Relaxed structures from a DFT study of these cases:
- ZrCl4 adsorbed on a full inhibitor layer of (dimethylamino)trimethylsilane (bound by SiMe3(NMe2) + H* → SiC3H9* + C2H7N; 2.8 per nm²) on amorphous SiO2 with 4.1 OH per nm²
- the reaction O-H* + ZrCl4 → O-ZrCl3* + HCl at a full inhibitor layer of (dimethylamino)trimethylsilane (bound by SiMe3(NMe2) + H* → SiC3H9* + C2H7N; 2.8 per nm²) on amorphous SiO2 with 4.1 OH per nm²
- the reaction O-[C3H9Si]* + ZrCl4 → O-ZrCl3* + [C3H9Si]Cl at a full inhibitor layer of (dimethylamino)trimethylsilane (bound by SiMe3(NMe2) + H* → SiC3H9* + C2H7N; 2.8 per nm²) on amorphous SiO2 with 4.1 OH per nm²
- ZrCl4 adsorbed on a full inhibitor layer of (dimethylamino)trimethylsilane (bound by SiMe3(NMe2) + H* → SiC3H9* + C2H7N; 2.8 per nm²), less one molecule per cell, on amorphous SiO2 with 4.1 OH per nm²
- the reaction O-H* + ZrCl4 → O-ZrCl3* + HCl at a full inhibitor layer of (dimethylamino)trimethylsilane (bound by SiMe3(NMe2) + H* → SiC3H9* + C2H7N; 2.8 per nm²), less one molecule per cell, on amorphous SiO2 with 4.1 OH per nm²
- the reaction O-[C3H9Si]* + ZrCl4 → O-ZrCl3* + [C3H9Si]Cl at a full inhibitor layer of (dimethylamino)trimethylsilane (bound by SiMe3(NMe2) + H* → SiC3H9* + C2H7N; 2.8 per nm²), less one molecule per cell, on amorphous SiO2 with 4.1 OH per nm²

They can include metastable forms and reference structures, such as a clean host or a free molecule. Learned potentials proposed many of the starting structures, and made any amorphous part.

A slab (C12Cl3H43O60Si33Zr), relaxed in r2SCAN+rVV10 with the first 34 atoms held:
152
Lattice="12.0481 0 0 -0.1842 12.0409 0 0 0 30" pbc="T T F"
H 6.495 8.504 6
H 1.397 2.37 6.221
H 5.891 4.253 6.189
H 11.44 11.547 6.235
O 0.269 11.591 6.618
O 0.771 2.226 6.933
O 8.161 3.645 7.092
H 10.633 4.226 7.212
Si 6.606 3.958 7.436
Si 6.571 8.685 7.449
Si 0.771 0.764 7.654
O 7.192 10.182 7.744
H 2.94 4.14 7.884
Si 9.444 3.98 8.027
O 5.941 2.668 8.148
O 7.549 7.546 8.092
O 5.076 8.57 8.086
O 2.237 0.405 8.21
O 6.488 5.182 8.481
O 9.145 0.083 8.704
O 11.695 0.874 8.784
O 9.067 5.368 8.81
O 3.884 10.753 8.875
O 9.703 2.679 8.951
Si 7.654 6.183 8.968
Si 7.948 10.878 9.001
Si 3.326 0.06 9.346
Si 10.2 1.178 9.301
Si 4.285 9.267 9.312
O 8.806 9.659 9.647
O 2.968 8.441 9.835
O 6.863 11.426 10.101
O 5.329 9.28 10.562
O 2.308 11.819 10.685
Si 3.003 4.301 9.331
O 3.016 5.897 9.463
O 4.475 1.161 9.666
Si 5.36 2.519 9.664
O 4.367 3.74 9.991
O 1.783 3.616 10.155
O 7.354 6.435 10.534
Si 2.851 7.022 10.58
O 6.541 2.655 10.783
O 10.326 1.089 10.912
Si 9.238 9.498 11.196
O 1.408 6.777 11.288
O 10.716 10.08 11.392
O 11.765 3.216 11.628
O 4.141 7.029 11.582
Si 1.332 3.32 11.688
O 9.059 7.989 11.721
Si 7.116 11.46 11.717
O 9.061 3.157 11.791
Si 4.984 8.395 11.91
Si 10.464 2.325 11.968
Si 7.604 2.463 11.992
Si 7.718 7.094 11.956
Si 2.027 0.324 12.127
O 7.863 0.873 12.093
O 8.234 10.381 12.088
O 2.061 1.955 12.213
O 0.31 11.946 12.347
O 6.44 7.982 12.47
O 1.744 4.581 12.652
Si 11.423 10.689 12.711
Si 1.175 6.111 12.76
O 5.927 11.149 12.775
O 3.986 9.247 12.853
O 8.06 6.039 13.121
O 0.337 9.466 13.153
O 2.765 11.638 13.247
O 11.727 6.056 13.392
O 10.677 1.802 13.477
O 7.102 2.873 13.487
O 1.901 7.219 13.72
O 10.314 11.246 13.772
Si 3.364 10.283 13.925
Si 1.102 8.556 14.246
H 4.119 2.617 14.375
H 4.834 4.24 14.415
Si 5.939 11.267 14.418
Si 10.19 0.648 14.51
H 7.508 8.567 14.611
Si 8.231 6.378 14.716
O 6.08 0.803 14.756
O 8.647 1.079 14.843
Si 7.261 1.895 14.781
O 2.254 9.523 14.828
Si 11.393 6.504 14.948
O 4.527 10.7 14.95
H 1.452 1.506 15.029
C 4.289 3.495 15.001
O 9.807 6.497 15.092
O 7.453 7.736 15.094
O 7.145 10.494 15.143
O -0.076 8.026 15.214
H 3.31 3.912 15.253
O 7.587 5.228 15.621
O 10.923 0.568 15.916
H 0.843 2.914 15.901
C 1.28 1.921 16.028
O 0.153 5.602 16.01
O 6.87 2.753 16.143
H 9.883 9.92 16.08
H 3.103 6.443 16.197
H 1.449 10.863 16.349
H 2.256 2.022 16.497
Si 5.222 3.106 16.551
Cl 10.123 3.539 16.58
H 2.382 7.957 16.745
H 9.25 8.432 16.792
Si 7.539 10.25 16.785
Si 0.162 0.746 16.941
C 9.242 9.515 16.867
H 4.403 0.812 17.04
H 5.512 5.583 17.028
C 2.548 6.912 17.013
H 6.017 8.306 17.008
C 0.829 11.155 17.193
Zr 8.058 4.325 17.312
H 8.654 0.444 17.378
Si 0.954 6.03 17.419
H 0.104 10.356 17.371
H 6.893 0.451 17.5
C 4.578 1.727 17.608
C 5.279 4.673 17.584
C 6.187 9.231 17.557
H 5.251 9.796 17.586
C 7.601 11.887 17.656
H 2.021 3.814 17.827
H 9.689 9.793 17.827
H 4.233 4.774 17.896
H 3.193 6.921 17.896
H 11.606 8.014 17.902
H 3.638 2.024 18.079
H 1.476 11.211 18.073
H 5.286 1.521 18.412
C 1.327 4.468 18.358
H 5.816 4.653 18.539
C 11.936 7.137 18.46
C 11.594 1.241 18.626
H 0.42 3.894 18.552
Cl 8.373 6.321 18.554
H 6.458 8.974 18.584
H 10.956 2.122 18.653
H 7.667 11.702 18.732
H 11.05 6.622 18.834
H 11.019 0.406 19.037
Cl 7.723 2.89 19.24
H 0.394 1.404 19.297
H 1.773 4.723 19.323
H 0.46 7.488 19.324

A slab (C12H44O60Si33), relaxed in r2SCAN+rVV10 with the first 34 atoms held:
149
Lattice="12.0481 0 0 -0.1842 12.0409 0 0 0 27.5" pbc="T T F"
H 6.495 8.504 6
H 1.397 2.37 6.221
H 5.891 4.253 6.189
H 11.44 11.547 6.235
O 0.269 11.591 6.618
O 0.771 2.226 6.933
O 8.161 3.645 7.092
H 10.633 4.226 7.212
Si 6.606 3.958 7.436
Si 6.571 8.685 7.449
Si 0.771 0.764 7.654
O 7.192 10.182 7.743
H 2.94 4.14 7.884
Si 9.444 3.98 8.027
O 5.941 2.668 8.148
O 7.549 7.546 8.092
O 5.076 8.57 8.086
O 2.237 0.405 8.21
O 6.488 5.182 8.481
O 9.145 0.083 8.704
O 11.695 0.874 8.784
O 9.067 5.368 8.81
O 3.884 10.753 8.875
O 9.703 2.679 8.951
Si 7.654 6.183 8.968
Si 7.948 10.878 9
Si 3.326 0.06 9.347
Si 10.2 1.178 9.301
Si 4.285 9.267 9.312
O 8.806 9.659 9.647
O 2.968 8.441 9.835
O 6.863 11.426 10.101
O 5.329 9.28 10.562
O 2.308 11.819 10.685
Si 3.006 4.3 9.329
O 3.01 5.896 9.462
O 4.469 1.164 9.662
Si 5.355 2.52 9.656
O 4.373 3.747 9.988
O 1.796 3.598 10.15
O 7.301 6.449 10.518
Si 2.845 7.021 10.578
O 6.544 2.647 10.756
O 10.334 1.099 10.908
Si 9.209 9.489 11.214
O 1.404 6.774 11.287
O 10.687 10.03 11.505
O 11.747 3.258 11.573
O 4.135 7.033 11.581
Si 1.315 3.314 11.674
O 9.017 7.97 11.704
Si 7.111 11.487 11.717
O 9.049 3.187 11.752
Si 10.453 2.364 11.929
Si 7.689 7.075 11.944
Si 4.982 8.393 11.911
Si 7.603 2.474 11.964
Si 1.995 0.295 12.129
O 7.898 0.89 12.068
O 8.195 10.374 12.095
O 1.994 1.929 12.216
O 0.297 11.866 12.358
O 6.42 7.955 12.522
O 1.731 4.57 12.644
Si 1.183 6.107 12.761
Si 11.39 10.658 12.819
O 5.9 11.243 12.766
O 4.017 9.254 12.869
O 8.018 5.961 13.053
O 2.725 11.602 13.251
O 10.682 1.862 13.438
O 7.062 2.895 13.433
O 11.741 6.074 13.406
O 0.246 9.429 13.368
O 1.94 7.202 13.705
Si 3.368 10.276 13.941
O 10.318 11.312 13.866
Si 1.15 8.496 14.34
Si 5.908 11.359 14.409
Si 10.182 0.756 14.506
Si 8.353 6.186 14.637
H 4.272 3.415 14.675
H 6.682 7.65 14.743
O 6.053 0.884 14.789
O 8.631 1.149 14.811
Si 7.239 1.974 14.772
H 5.028 5.004 14.844
O 9.731 7.043 14.753
Si 11.261 6.561 14.905
O 2.325 9.457 14.868
O 4.512 10.763 14.949
O 7.102 10.566 15.123
O 7.12 7.004 15.309
C 4.526 4.202 15.39
O 8.67 4.845 15.442
O 0.108 7.852 15.393
H 7.996 4.202 15.729
H 3.589 4.605 15.785
H 1.285 11.274 15.844
O 10.938 0.867 15.901
O 11.485 5.411 15.995
O 7.003 2.924 16.063
H 9.335 8.79 16.212
H 1.968 1.916 16.337
H 9.906 10.447 16.343
H 0.624 3.019 16.599
Si 7.494 10.354 16.742
Si 5.596 3.554 16.765
C 9.224 9.714 16.776
H 0.195 10.278 16.813
C 0.794 11.191 16.813
C 1.135 2.146 17.006
Si -0.009 0.681 17.116
H 4.458 1.369 17.119
H 6.21 8.241 17.061
H 8.36 0.649 17.332
H 10.418 3.091 17.352
H 6.707 5.685 17.379
C 6.249 9.22 17.535
H 5.251 9.664 17.498
H 6.625 0.402 17.566
H 1.587 11.075 17.558
C 4.736 2.225 17.738
Si 11.328 5.379 17.653
C 7.42 11.975 17.659
H 9.533 9.53 17.806
H 1.668 4.683 17.906
C 6.167 4.899 17.909
H 9.417 6.955 17.886
H 1.551 2.411 17.979
H 10.964 7.805 18.016
C 10.331 3.876 18.104
H 3.82 2.637 18.167
H 9.274 4.146 18.162
H 1.441 6.409 18.196
C 10.435 6.887 18.275
C 1.007 5.419 18.363
H 5.305 5.363 18.395
H 5.357 1.872 18.564
H 6.509 9.074 18.587
C 11.134 0.516 18.735
H 6.814 4.498 18.693
H 7.586 11.779 18.723
H 10.508 11.56 18.806
H 10.336 1.244 18.865
H 10.633 3.47 19.072
H 0.995 5.243 19.442
H 10.369 6.837 19.367
H 11.834 0.625 19.568

A slab (C12Cl4H44O60Si33Zr), relaxed in r2SCAN+rVV10 with the first 34 atoms held:
154
Lattice="12.0481 0 0 -0.1842 12.0409 0 0 0 30" pbc="T T F"
H 6.495 8.504 6
H 1.397 2.37 6.221
H 5.891 4.253 6.189
H 11.44 11.547 6.236
O 0.269 11.591 6.618
O 0.771 2.226 6.933
O 8.161 3.645 7.092
H 10.633 4.226 7.212
Si 6.606 3.958 7.436
Si 6.571 8.685 7.449
Si 0.771 0.764 7.654
O 7.192 10.182 7.744
H 2.94 4.14 7.884
Si 9.444 3.98 8.027
O 5.941 2.668 8.148
O 7.549 7.546 8.092
O 5.076 8.57 8.086
O 2.237 0.405 8.21
O 6.488 5.182 8.481
O 9.145 0.083 8.704
O 11.695 0.874 8.784
O 9.067 5.368 8.81
O 3.884 10.753 8.875
O 9.703 2.679 8.951
Si 7.654 6.183 8.968
Si 7.948 10.878 9.001
Si 3.326 0.06 9.346
Si 10.2 1.178 9.301
Si 4.285 9.267 9.312
O 8.806 9.659 9.647
O 2.968 8.441 9.835
O 6.863 11.426 10.101
O 5.329 9.28 10.562
O 2.308 11.819 10.685
Si 3.011 4.307 9.332
O 2.998 5.901 9.481
O 4.466 1.168 9.663
Si 5.356 2.52 9.657
O 4.38 3.754 9.985
O 1.806 3.606 10.159
O 7.302 6.457 10.518
Si 2.835 7.029 10.596
O 6.547 2.641 10.755
O 10.352 1.102 10.907
Si 9.231 9.485 11.204
O 1.395 6.779 11.319
O 10.714 10.029 11.468
O 11.749 3.288 11.561
O 4.126 7.044 11.597
O 9.057 3.187 11.734
Si 1.317 3.331 11.681
O 9.028 7.969 11.702
Si 7.13 11.475 11.716
Si 10.466 2.378 11.917
Si 7.687 7.089 11.943
Si 4.977 8.406 11.918
Si 7.614 2.467 11.955
Si 2.024 0.307 12.136
O 7.907 0.883 12.065
O 8.23 10.377 12.086
O 1.983 1.939 12.221
O 0.346 11.833 12.396
O 6.42 7.969 12.522
O 1.728 4.583 12.664
Si 1.19 6.121 12.805
Si 11.387 10.651 12.803
O 5.943 11.191 12.781
O 4.003 9.265 12.873
O 8.008 5.975 13.054
O 2.809 11.659 13.242
O 10.718 1.879 13.421
O 7.097 2.886 13.429
O 0.172 9.387 13.387
O 11.772 6.049 13.524
O 1.93 7.256 13.715
O 10.294 11.32 13.806
Si 3.398 10.317 13.947
H 4.379 2.984 14.368
Si 1.159 8.549 14.352
Si 5.975 11.314 14.425
Si 10.231 0.759 14.483
H 4.933 4.661 14.483
Si 8.342 6.179 14.638
O 9.712 7.062 14.743
O 6.125 0.844 14.771
O 8.696 1.171 14.829
Si 7.285 1.96 14.764
H 6.64 7.609 14.813
O 2.288 9.563 14.856
C 4.468 3.842 15.039
Si 11.231 6.611 14.966
O 4.567 10.73 14.959
H 1.305 2.744 15.207
O 7.173 10.541 15.152
H 3.459 4.157 15.311
O 7.11 6.961 15.348
O 8.691 4.819 15.402
O 0.136 7.905 15.46
H 2.175 0.096 15.738
H 8 4.197 15.706
O 11.056 0.789 15.84
O 6.987 2.91 16.043
H 0.052 3.581 16.131
H 10.016 10.25 16.127
C 0.87 2.864 16.205
O 11.481 5.72 16.286
H 9.37 8.643 16.462
Si 5.44 3.401 16.561
Cl 2.774 6.438 16.694
H 1.044 10.984 16.696
C 1.434 12.001 16.667
Si 0.271 1.221 16.821
C 9.352 9.683 16.782
Si 7.633 10.369 16.764
H 4.49 1.124 16.89
H 1.637 3.296 16.852
H 6.233 5.66 17.216
H 6.384 8.261 17.202
H 8.62 0.631 17.319
H 2.331 0.051 17.491
C 4.624 2.019 17.499
H 5.386 9.681 17.545
H 6.87 0.503 17.552
Zr 0.609 6.631 17.611
C 6.397 9.269 17.616
C 7.633 12.012 17.65
C 5.762 4.811 17.715
H 3.634 2.354 17.823
H 9.76 9.739 17.794
H 8.792 4.41 17.861
H 4.83 5.161 18.164
H 5.184 1.751 18.398
H 6.414 4.469 18.52
Cl 0.856 8.84 18.464
C 11.654 1.221 18.558
H 10.68 1.707 18.619
H 10.245 3.828 18.666
H 6.649 9.195 18.678
H 7.785 11.812 18.715
C 9.208 4.128 18.828
H 11.535 0.189 18.902
Cl 10.182 7.129 18.995
H 0.285 1.728 19.247
H 8.657 3.264 19.21
Cl 0.953 5.022 19.32
H 7.019 6.644 19.473
Si 9.177 5.544 20.015
C 7.516 6.29 20.376
H 6.862 5.557 20.854
H 7.63 7.133 21.061
H 11.108 4.83 21.386
C 10.108 5.216 21.583
H 9.564 4.473 22.174
H 10.197 6.122 22.184

A slab (C9Cl3H35O60Si32Zr), relaxed in r2SCAN+rVV10 with the first 34 atoms held:
140
Lattice="12.0481 0 0 -0.1842 12.0409 0 0 0 30" pbc="T T F"
H 6.495 8.504 6
H 1.397 2.37 6.221
H 5.891 4.253 6.189
H 11.44 11.547 6.235
O 0.269 11.591 6.618
O 0.771 2.226 6.933
O 8.161 3.645 7.092
H 10.633 4.226 7.212
Si 6.606 3.958 7.436
Si 6.571 8.685 7.449
Si 0.771 0.764 7.654
O 7.192 10.182 7.744
H 2.94 4.14 7.884
Si 9.444 3.98 8.027
O 5.941 2.668 8.148
O 7.549 7.546 8.092
O 5.076 8.57 8.086
O 2.237 0.405 8.21
O 6.488 5.182 8.481
O 9.145 0.083 8.704
O 11.695 0.874 8.784
O 9.067 5.368 8.81
O 3.884 10.753 8.875
O 9.703 2.679 8.951
Si 7.654 6.183 8.968
Si 7.948 10.878 9.001
Si 3.326 0.06 9.346
Si 10.2 1.178 9.301
Si 4.285 9.267 9.312
O 8.806 9.659 9.647
O 2.968 8.441 9.835
O 6.863 11.426 10.101
O 5.329 9.28 10.562
O 2.308 11.819 10.685
Si 3.008 4.3 9.33
O 3.019 5.896 9.466
O 4.47 1.163 9.662
Si 5.357 2.516 9.658
O 4.372 3.742 9.989
O 1.792 3.611 10.152
O 7.312 6.453 10.522
Si 2.855 7.023 10.578
O 6.544 2.639 10.759
O 10.354 1.106 10.907
Si 9.226 9.484 11.203
O 1.411 6.784 11.289
O 10.711 10.028 11.459
O 11.736 3.295 11.577
O 4.137 7.038 11.587
Si 1.305 3.329 11.674
O 9.033 7.969 11.707
Si 7.123 11.473 11.718
O 9.044 3.182 11.757
Si 10.456 2.373 11.928
Si 4.983 8.402 11.919
Si 7.6 2.461 11.972
Si 7.698 7.081 11.951
Si 2.021 0.299 12.137
O 7.904 0.878 12.065
O 8.217 10.368 12.084
O 1.957 1.93 12.207
O 0.366 11.78 12.431
O 6.422 7.953 12.527
O 1.742 4.583 12.646
Si 1.209 6.123 12.763
Si 11.37 10.622 12.813
O 5.932 11.199 12.783
O 3.994 9.256 12.868
O 8.047 5.972 13.059
O 2.837 11.683 13.231
O 10.71 1.853 13.425
O 7.059 2.869 13.441
O 11.771 6.072 13.429
O 0.097 9.324 13.415
O 1.943 7.246 13.701
O 10.263 11.295 13.794
Si 3.392 10.325 13.928
Si 1.151 8.529 14.344
Si 5.958 11.311 14.431
Si 10.201 0.73 14.477
H 4.287 3.295 14.603
Si 8.392 6.101 14.65
H 5.09 4.869 14.721
O 6.097 0.837 14.799
O 8.668 1.153 14.815
Si 7.26 1.951 14.784
O 9.77 6.968 14.814
O 2.235 9.609 14.815
Si 11.297 6.522 14.927
H 6.669 7.499 14.86
O 4.552 10.714 14.958
H 1.75 1.857 15.129
O 7.154 10.522 15.143
C 4.55 4.106 15.288
O 8.765 4.713 15.347
O 7.166 6.864 15.387
H 0.668 3.221 15.458
O 0.192 7.815 15.478
H 3.619 4.556 15.64
H 8.094 4.125 15.747
O 11.027 0.73 15.829
C 1.24 2.413 15.921
O 7.015 2.893 16.075
O 11.718 5.511 16.118
H 9.955 10.125 16.295
H 9.234 8.524 16.496
H 2.007 2.862 16.553
Si 5.56 3.488 16.724
H 1.378 11.326 16.722
Cl 3.029 7.189 16.843
Si 7.536 10.302 16.772
Si 0.118 1.289 16.892
C 9.222 9.548 16.864
H 4.419 1.288 16.978
H 6.145 8.257 17.092
H 8.55 0.549 17.327
H 6.546 5.658 17.402
Zr 0.867 6.424 17.412
H 6.799 0.443 17.538
H 5.243 9.723 17.493
C 0.86 11.849 17.53
C 4.674 2.127 17.63
C 6.222 9.242 17.552
C 7.553 11.942 17.656
H 10.719 3.032 17.881
C 6.049 4.828 17.905
H 9.549 9.534 17.906
H 3.744 2.529 18.043
H 0.186 11.135 18.011
C 11.222 2.134 18.25
H 1.797 0.102 18.266
H 5.159 5.227 18.4
H 5.261 1.751 18.47
H 10.458 1.454 18.636
H 6.454 9.092 18.61
H 6.716 4.438 18.678
H 7.686 11.754 18.726
Cl 1.527 4.687 18.848
Cl 11.795 7.899 18.836
H 11.863 2.425 19.082

A slab (C9Cl4H36O60Si32Zr), relaxed in r2SCAN+rVV10 with the first 34 atoms held:
142
Lattice="12.0481 0 0 -0.1842 12.0409 0 0 0 27.5" pbc="T T F"
H 6.495 8.504 6
H 1.397 2.37 6.221
H 5.891 4.253 6.189
H 11.44 11.547 6.235
O 0.269 11.591 6.618
O 0.771 2.226 6.933
O 8.161 3.645 7.092
H 10.633 4.226 7.212
Si 6.606 3.958 7.436
Si 6.571 8.685 7.449
Si 0.771 0.764 7.654
O 7.192 10.182 7.743
H 2.94 4.14 7.884
Si 9.444 3.98 8.027
O 5.941 2.668 8.148
O 7.549 7.546 8.092
O 5.076 8.57 8.086
O 2.237 0.405 8.21
O 6.488 5.182 8.481
O 9.145 0.083 8.704
O 11.695 0.874 8.784
O 9.067 5.368 8.81
O 3.884 10.753 8.875
O 9.703 2.679 8.951
Si 7.654 6.183 8.968
Si 7.948 10.878 9
Si 3.326 0.06 9.347
Si 10.2 1.178 9.301
Si 4.285 9.267 9.312
O 8.806 9.659 9.647
O 2.968 8.441 9.835
O 6.863 11.426 10.101
O 5.329 9.28 10.562
O 2.308 11.819 10.685
Si 3.019 4.303 9.33
O 3.037 5.899 9.466
O 4.47 1.162 9.66
Si 5.36 2.513 9.659
O 4.382 3.743 9.989
O 1.806 3.619 10.159
O 7.279 6.455 10.511
Si 2.86 7.025 10.578
O 6.54 2.626 10.77
O 10.351 1.097 10.905
Si 9.214 9.468 11.207
O 1.414 6.786 11.279
O 11.738 3.292 11.549
O 10.703 9.988 11.485
O 4.13 7.049 11.6
O 9.048 3.187 11.714
Si 1.305 3.33 11.674
O 9.007 7.949 11.699
Si 7.122 11.471 11.721
Si 10.456 2.379 11.904
Si 7.662 7.076 11.939
Si 4.97 8.417 11.928
Si 7.616 2.455 11.965
Si 1.998 0.297 12.132
O 7.919 0.871 12.071
O 8.207 10.357 12.085
O 1.957 1.932 12.21
O 0.32 11.812 12.37
O 6.41 7.966 12.53
O 1.705 4.591 12.655
Si 1.188 6.137 12.751
Si 11.37 10.635 12.811
O 5.926 11.21 12.784
O 3.99 9.265 12.892
O 7.974 5.936 13.031
O 11.715 6.12 13.349
O 2.757 11.641 13.253
O 10.692 1.887 13.411
O 0.15 9.384 13.436
O 7.134 2.872 13.45
O 1.9 7.247 13.712
O 10.266 11.313 13.791
Si 3.367 10.313 13.965
H 4.521 3.28 14.381
Si 1.137 8.527 14.385
Si 5.954 11.324 14.434
Si 10.248 0.749 14.476
H 5.247 4.885 14.517
Si 8.317 6.147 14.609
O 9.662 7.076 14.671
O 6.144 0.852 14.797
Si 7.314 1.956 14.797
Si 11.182 6.621 14.798
O 8.727 1.163 14.883
H 6.585 7.53 14.879
O 2.265 9.548 14.891
H 0.629 3.294 15.039
O 4.533 10.764 14.962
C 4.685 4.122 15.06
O 7.133 10.512 15.146
H 3.708 4.538 15.309
H 1.894 2.119 15.411
O 8.782 4.802 15.369
O 7.071 6.847 15.351
O 0.075 7.817 15.441
H 8.119 4.17 15.735
O 11.189 0.768 15.76
C 1.13 2.767 15.853
O 11.421 5.501 15.992
O 7.068 2.933 16.065
H 9.587 9.076 16.139
H 10.607 4.995 16.19
H 1.643 3.516 16.46
H 10.004 10.755 16.511
Si 5.564 3.557 16.6
H 4.359 1.382 16.798
Si 11.98 1.746 16.845
Cl 2.393 6.248 16.772
C 9.372 9.915 16.801
Si 7.575 10.347 16.771
H 9.963 3.2 17.007
H 6.776 8.045 17.304
H 5.441 9.207 17.298
H 8.096 0.727 17.352
C 4.575 2.232 17.448
H 6.673 5.635 17.395
H 1.567 0.026 17.535
H 6.425 0.219 17.637
C 6.492 9.062 17.566
C 10.665 2.745 17.712
C 7.284 11.943 17.689
H 3.62 2.669 17.755
C 6.002 4.884 17.812
Zr 0.274 6.761 17.808
H 9.662 9.618 17.811
C 0.817 0.641 18.039
H 5.097 5.4 18.142
Cl 9.936 6.796 18.178
H 11.078 3.53 18.35
H 5.069 1.867 18.351
H 10.071 2.09 18.355
Cl 0.751 8.948 18.48
H -0.063 12.007 18.543
H 6.48 4.448 18.692
H 6.567 9.157 18.653
H 7.513 11.766 18.745
H 1.328 1.226 18.808
Cl 0.733 5.409 19.663

A slab (C9Cl4H36O60Si32Zr), relaxed in r2SCAN+rVV10 with the first 34 atoms held:
142
Lattice="12.0481 0 0 -0.1842 12.0409 0 0 0 27.5" pbc="T T F"
H 6.495 8.504 6
H 1.397 2.37 6.221
H 5.891 4.253 6.189
H 11.44 11.547 6.235
O 0.269 11.591 6.618
O 0.771 2.226 6.933
O 8.161 3.645 7.092
H 10.633 4.226 7.212
Si 6.606 3.958 7.436
Si 6.571 8.685 7.449
Si 0.771 0.764 7.654
O 7.192 10.182 7.743
H 2.94 4.14 7.884
Si 9.444 3.98 8.027
O 5.941 2.668 8.148
O 7.549 7.546 8.092
O 5.076 8.57 8.086
O 2.237 0.405 8.21
O 6.488 5.182 8.481
O 9.145 0.083 8.704
O 11.695 0.874 8.784
O 9.067 5.368 8.81
O 3.884 10.753 8.875
O 9.703 2.679 8.951
Si 7.654 6.183 8.968
Si 7.948 10.878 9
Si 3.326 0.06 9.347
Si 10.2 1.178 9.301
Si 4.285 9.267 9.312
O 8.806 9.659 9.647
O 2.968 8.441 9.835
O 6.863 11.426 10.101
O 5.329 9.28 10.562
O 2.308 11.819 10.685
Si 3.02 4.303 9.33
O 3.04 5.899 9.464
O 4.47 1.162 9.66
Si 5.361 2.513 9.659
O 4.383 3.743 9.99
O 1.807 3.619 10.159
O 7.277 6.454 10.511
Si 2.86 7.024 10.576
O 6.543 2.626 10.768
O 10.351 1.096 10.905
Si 9.212 9.468 11.208
O 1.412 6.783 11.272
O 11.738 3.289 11.55
O 10.701 9.986 11.487
O 4.129 7.049 11.599
O 9.051 3.186 11.715
Si 1.305 3.329 11.674
O 9.005 7.948 11.699
Si 7.121 11.471 11.721
Si 10.457 2.375 11.907
Si 7.66 7.075 11.938
Si 4.969 8.417 11.928
Si 7.618 2.455 11.964
Si 1.996 0.296 12.132
O 7.92 0.871 12.07
O 8.205 10.356 12.086
O 1.957 1.931 12.209
O 0.318 11.811 12.366
O 6.408 7.965 12.531
O 1.702 4.59 12.655
Si 1.185 6.136 12.745
Si 11.371 10.633 12.811
O 5.923 11.214 12.783
O 3.99 9.267 12.891
O 7.967 5.935 13.032
O 11.708 6.128 13.334
O 2.752 11.64 13.255
O 10.696 1.882 13.413
O 7.135 2.875 13.448
O 0.153 9.384 13.433
O 1.899 7.244 13.706
O 10.27 11.31 13.797
Si 3.366 10.313 13.965
H 4.518 3.283 14.375
Si 1.138 8.523 14.381
Si 5.95 11.331 14.432
Si 10.248 0.745 14.479
H 5.262 4.88 14.502
Si 8.311 6.148 14.609
O 9.658 7.075 14.667
O 6.137 0.86 14.792
Si 7.313 1.958 14.794
Si 11.178 6.622 14.787
O 8.724 1.162 14.876
H 6.566 7.51 14.851
O 2.267 9.542 14.888
H 0.635 3.276 15.038
C 4.692 4.127 15.049
O 4.53 10.769 14.961
O 7.132 10.528 15.147
H 3.721 4.554 15.298
O 7.067 6.854 15.348
O 8.777 4.805 15.372
O 0.073 7.815 15.436
H 1.889 2.103 15.451
H 8.115 4.17 15.734
O 11.18 0.765 15.771
C 1.122 2.761 15.869
O 11.42 5.494 15.974
O 7.071 2.934 16.063
H 9.542 9.025 16.14
H 10.606 4.988 16.17
H 1.629 3.519 16.47
H 10.001 10.694 16.505
Si 5.565 3.557 16.592
Cl 2.403 6.257 16.744
H 4.407 1.363 16.773
C 9.351 9.87 16.801
Si 7.567 10.356 16.774
Si 11.954 1.758 16.859
H 9.918 3.185 16.967
H 6.591 8.101 17.219
H 8.211 0.707 17.368
C 4.574 2.223 17.424
H 6.672 5.63 17.402
H 5.386 9.387 17.392
H 1.57 0.095 17.618
H 6.505 0.306 17.609
C 6.432 9.119 17.568
H 3.597 2.638 17.688
C 10.62 2.759 17.689
C 7.34 11.965 17.688
C 5.998 4.879 17.812
Zr 0.282 6.731 17.794
H 9.638 9.571 17.811
C 0.772 0.676 18.086
H 5.092 5.394 18.143
Cl 9.95 6.764 18.188
H 5.04 1.878 18.348
H 10.028 2.107 18.338
H 11.009 3.562 18.317
Cl 0.748 8.912 18.503
H -0.108 12.013 18.548
H 6.593 9.127 18.649
H 6.471 4.435 18.692
H 7.527 11.772 18.749
H 1.218 1.277 18.882
Cl 0.756 5.311 19.596
